Relaxed surfaces of GaFe7Co4 (P4/mmm)

Miller indices refer to the conventional cell with roughly a = 4.0 Å, c = 8.6 Å. A slab's termination, or an adsorbate's site, needn't be the most stable one. Unless it was free, the lattice is the bulk crystal's, which may come from another functional.

A (100) slab with S added as an adsorbate (24 Co, 42 Fe, 6 Ga and 1 S atoms, net moment 155.5 μB), relaxed in r2SCAN with the first 36 atoms held:
73
Lattice="8.0127 0 0 0 8.6169 0 0 0 24.1559" pbc="T T F"
Fe 0 4.308 5.741
Fe 4.006 4.308 5.741
Co 0 1.457 5.839
Co 4.006 1.457 5.839
Fe 2.003 2.836 5.847
Fe 6.01 2.836 5.847
Fe 2.003 5.78 5.847
Fe 6.01 5.78 5.847
Co 0 7.16 5.839
Co 4.006 7.16 5.839
Fe 2.003 0 5.898
Fe 6.01 0 5.898
Ga 0 0 7.838
Ga 4.006 0 7.838
Co 2.003 1.468 7.827
Co 6.01 1.468 7.827
Fe 0 2.835 7.801
Fe 4.006 2.835 7.801
Fe 2.003 4.308 7.805
Fe 6.01 4.308 7.805
Fe 0 5.782 7.801
Fe 4.006 5.782 7.801
Co 2.003 7.149 7.827
Co 6.01 7.149 7.827
Fe 2.003 0 9.826
Fe 6.01 0 9.826
Co 0 1.465 9.826
Co 4.006 1.465 9.826
Fe 2.003 2.847 9.826
Fe 6.01 2.847 9.826
Fe 0 4.308 9.826
Fe 4.006 4.308 9.826
Fe 2.003 5.77 9.826
Fe 6.01 5.77 9.826
Co 0 7.152 9.826
Co 4.006 7.152 9.826
Ga 0.001 0 11.812
Ga 4.007 0 11.828
Co 2.006 1.475 11.821
Co 6.008 1.475 11.821
Fe 0.001 2.833 11.832
Fe 4.007 2.834 11.834
Fe 2.004 4.308 11.825
Fe 6.01 4.308 11.826
Fe 0.001 5.784 11.832
Fe 4.007 5.783 11.834
Co 2.006 7.141 11.821
Co 6.008 7.141 11.821
Fe 2.012 0 13.794
Fe 6.003 0 13.794
Co 0.001 1.447 13.819
Co 4.007 1.464 13.833
Fe 2.001 2.852 13.846
Fe 6.014 2.852 13.846
Fe 2.001 5.765 13.846
Fe 6.014 5.765 13.846
Co 0.001 7.17 13.819
Co 4.007 7.153 13.833
Fe 0.001 4.308 13.865
Fe 4.007 4.308 13.873
Co 2.024 1.417 15.731
Co 5.994 1.417 15.731
Co 2.024 7.2 15.731
Co 5.994 7.2 15.731
Fe 0.002 2.701 15.811
Fe 4.008 2.82 15.792
Fe 4.008 5.797 15.792
Fe 0.002 5.916 15.811
Ga 0.002 0 15.937
Fe 1.967 4.308 15.944
Fe 6.05 4.308 15.943
Ga 4.008 0 15.955
S 0.002 4.308 17.383

A (100) slab with S added as an adsorbate (24 Co, 42 Fe, 6 Ga and 1 S atoms, net moment 155.4 μB), relaxed in r2SCAN with the first 36 atoms held:
73
Lattice="8.0127 0 0 0 8.6169 0 0 0 24.1559" pbc="T T F"
Ga 0 0 5.688
Ga 4.006 0 5.688
Fe 0 2.791 5.847
Fe 4.006 2.791 5.847
Fe 2.003 4.308 5.838
Fe 6.01 4.308 5.838
Fe 0 5.826 5.847
Fe 4.006 5.826 5.847
Co 2.003 1.441 5.904
Co 6.01 1.441 5.904
Co 2.003 7.176 5.904
Co 6.01 7.176 5.904
Fe 2.003 0 7.845
Fe 6.01 0 7.845
Co 0 1.454 7.814
Co 4.006 1.454 7.814
Fe 2.003 2.845 7.815
Fe 6.01 2.845 7.815
Fe 0 4.308 7.797
Fe 4.006 4.308 7.797
Fe 2.003 5.772 7.815
Fe 6.01 5.772 7.815
Co 0 7.163 7.814
Co 4.006 7.163 7.814
Ga 0 0 9.826
Ga 4.006 0 9.826
Co 2.003 1.465 9.826
Co 6.01 1.465 9.826
Fe 0 2.825 9.826
Fe 4.006 2.825 9.826
Fe 2.003 4.308 9.826
Fe 6.01 4.308 9.826
Fe 0 5.792 9.826
Fe 4.006 5.792 9.826
Co 2.003 7.152 9.826
Co 6.01 7.152 9.826
Fe 2.002 0 11.81
Fe 6.008 0 11.822
Co 4.006 1.479 11.825
Co 8.01 1.479 11.825
Fe 2.002 2.864 11.826
Fe 6.008 2.865 11.828
Fe -0.001 4.308 11.836
Fe 4.005 4.308 11.836
Fe 2.002 5.753 11.826
Fe 6.008 5.752 11.828
Co 4.006 7.138 11.825
Co 8.01 7.138 11.825
Ga 4.006 0 13.795
Ga 8.009 0 13.794
Co 2.001 1.464 13.81
Co 6.007 1.478 13.824
Co 6.007 7.139 13.824
Co 2.001 7.152 13.81
Fe 0 2.84 13.86
Fe 4.001 2.841 13.859
Fe 2.001 4.308 13.861
Fe 6.007 4.308 13.871
Fe 0 5.777 13.86
Fe 4.001 5.776 13.859
Fe 2.002 0 15.745
Fe 6.005 0 15.753
Co 4.026 1.437 15.781
Co 7.984 1.435 15.781
Fe 1.999 2.73 15.84
Fe 6.006 2.858 15.82
Fe 6.006 5.759 15.82
Fe 1.999 5.886 15.84
Co 4.026 7.18 15.781
Co 7.984 7.182 15.781
Fe 0.03 4.308 15.991
Fe 3.967 4.308 15.992
S 1.998 4.308 17.439

A (100) slab (24 Co, 42 Fe and 6 Ga atoms, net moment 156 μB), relaxed in r2SCAN with the first 36 atoms held:
72
Lattice="8.0127 0 0 0 8.6169 0 0 0 24.1559" pbc="T T F"
Fe 0 4.308 5.741
Fe 4.006 4.308 5.741
Co 0 1.457 5.839
Co 4.006 1.457 5.839
Fe 2.003 2.836 5.847
Fe 6.01 2.836 5.847
Fe 2.003 5.78 5.847
Fe 6.01 5.78 5.847
Co 0 7.16 5.839
Co 4.006 7.16 5.839
Fe 2.003 0 5.898
Fe 6.01 0 5.898
Ga 0 0 7.838
Ga 4.006 0 7.838
Co 2.003 1.468 7.827
Co 6.01 1.468 7.827
Fe 0 2.835 7.801
Fe 4.006 2.835 7.801
Fe 2.003 4.308 7.805
Fe 6.01 4.308 7.805
Fe 0 5.782 7.801
Fe 4.006 5.782 7.801
Co 2.003 7.149 7.827
Co 6.01 7.149 7.827
Fe 2.003 0 9.826
Fe 6.01 0 9.826
Co 0 1.465 9.826
Co 4.006 1.465 9.826
Fe 2.003 2.847 9.826
Fe 6.01 2.847 9.826
Fe 0 4.308 9.826
Fe 4.006 4.308 9.826
Fe 2.003 5.77 9.826
Fe 6.01 5.77 9.826
Co 0 7.152 9.826
Co 4.006 7.152 9.826
Ga 0 0 11.827
Ga 4.006 0 11.828
Co 2.003 1.47 11.82
Co 6.009 1.47 11.82
Fe 0 2.827 11.835
Fe 4.006 2.828 11.835
Fe 2.003 4.308 11.813
Fe 6.01 4.308 11.813
Fe 0 5.789 11.835
Fe 4.006 5.789 11.835
Co 2.003 7.147 11.82
Co 6.009 7.147 11.82
Fe 2.003 0 13.804
Fe 6.009 0 13.804
Co 0 1.453 13.84
Co 4.006 1.454 13.841
Fe 2.003 2.847 13.836
Fe 6.01 2.847 13.836
Fe 2.003 5.769 13.836
Fe 6.01 5.769 13.836
Co 0 7.164 13.84
Co 4.006 7.163 13.841
Fe 0 4.308 13.86
Fe 4.006 4.308 13.858
Co 2.002 1.44 15.745
Co 6.01 1.44 15.745
Co 2.002 7.177 15.745
Co 6.01 7.177 15.745
Fe 0 2.784 15.81
Fe 4.006 2.795 15.809
Fe 1.998 4.308 15.815
Fe 6.014 4.308 15.814
Fe 0 5.833 15.81
Fe 4.006 5.822 15.809
Ga 0 0 15.982
Ga 4.006 0 15.971
